Relaxed surfaces of Bi2TiO5 (Cmc21)

Miller indices refer to the conventional cell with roughly a = 16.0 Å, b = 5.5 Å, c = 5.4 Å. A slab's termination, or an adsorbate's site, needn't be the most stable one. Unless it was free, the lattice is the bulk crystal's, which may come from another functional.

A (010) slab (16 Bi, 40 O and 8 Ti atoms), relaxed in r2SCAN with the first 26 atoms held:
64
Lattice="5.5637 0 0 0 15.9553 0 0 0 27.0535" pbc="T T F"
O 1.806 1.498 11.311
O 1.806 14.457 11.311
O 2.482 7.978 11.69
O 5.553 3.919 11.961
O 5.553 12.036 11.961
O 2.771 3.919 12.295
O 2.771 12.036 12.295
O 5.264 7.978 12.566
O 4.588 1.498 12.945
O 4.588 14.457 12.945
Ti 1.436 7.978 13.201
Bi 1.17 2.702 13.282
Bi 1.17 13.253 13.282
Bi 3.952 5.276 13.771
Bi 3.952 10.68 13.771
Ti 4.218 0 13.852
O 1.806 6.479 14.109
O 1.806 9.476 14.109
O 2.482 0 14.487
O 5.553 4.059 14.758
O 5.553 11.897 14.758
O 2.771 4.059 15.093
O 2.771 11.897 15.093
O 5.264 0 15.364
O 4.588 6.479 15.742
O 4.588 9.476 15.742
O 4.252 1.592 7.502
O 4.252 14.363 7.502
Bi 3.95 3.668 7.72
Bi 3.95 12.287 7.72
Ti 4.075 0 8.343
O 2.38 0 8.968
O 5.555 3.818 8.975
O 5.555 12.137 8.975
O 2.742 3.737 9.365
O 2.742 12.218 9.365
O 5.119 0 9.863
O 4.751 6.471 10.203
O 4.751 9.484 10.203
Ti 1.32 0 10.42
Bi 0.922 5.07 10.354
Bi 0.922 10.885 10.354
Bi 3.838 2.582 11
Ti 4.266 7.978 11.039
Bi 3.838 13.374 11
Ti 1.484 0 16.014
Bi 1.056 5.396 16.054
Bi 1.056 10.559 16.054
Ti 4.102 7.978 16.633
Bi 3.704 2.907 16.699
Bi 3.704 13.048 16.699
O 1.969 1.507 16.85
O 1.969 14.449 16.85
O 2.337 7.978 17.191
O 5.524 4.24 17.689
O 5.524 11.715 17.689
O 2.773 4.16 18.078
O 5.162 7.978 18.085
O 2.773 11.796 18.078
Ti 1.293 7.978 18.71
Bi 1.169 4.31 19.334
Bi 1.169 11.646 19.334
O 1.47 6.385 19.552
O 1.47 9.57 19.552

A (110) slab (8 Bi, 20 O and 4 Ti atoms), relaxed in r2SCAN with the first 14 atoms held:
32
Lattice="5.5637 0 0 0 8.4539 0 0 0 25.649" pbc="T T F"
Bi 3.952 2.168 10.841
Ti 1.436 7.883 11.198
O 5.553 3.643 11.37
O 1.806 1.144 11.558
O 2.771 3.753 11.686
O 1.806 6.77 12.55
Bi 3.952 5.522 12.63
Bi 1.17 2.932 13.019
O 4.588 1.684 13.099
O 5.553 4.7 13.963
O 4.588 7.31 14.091
O 2.771 4.811 14.279
Ti 4.218 0.57 14.451
Bi 1.17 6.286 14.808
Bi 4.334 4.084 7.463
O 4.616 6.064 8.024
O 0.533 3.515 8.31
O 4.235 0.656 8.528
Ti 4.204 7.527 9.119
O 3.24 3.664 9.196
Bi 1.397 4.648 9.84
O 2.519 7.219 9.879
O 5.289 7.512 10.661
O 2.507 0.942 14.988
O 5.301 1.234 15.77
Bi 4.179 3.806 15.809
Ti 1.422 0.927 16.53
O 0.458 4.79 16.453
O 1.453 7.797 17.121
O 3.315 4.939 17.339
O 1.834 2.39 17.625
Bi 1.552 4.369 18.186
